Relaxed surfaces of HfBIn (P-3m1)

Miller indices refer to the conventional cell with roughly a = 3.2 Å, c = 11.0 Å. A slab's termination, or an adsorbate's site, needn't be the most stable one. Unless it was free, the lattice is the bulk crystal's, which may come from another functional.

A (0001) slab (2 B, 2 Hf and 2 In atoms), relaxed in r2SCAN with the first 2 atoms held:
6
Lattice="3.2151 0 0 -1.6076 2.7844 0 0 0 23.2971" pbc="T T F"
B 0 1.856 11.64
B 1.608 0.928 11.657
In 1.608 0.928 7.488
Hf 0 0 9.991
Hf 0 0 13.307
In 0 1.856 15.809
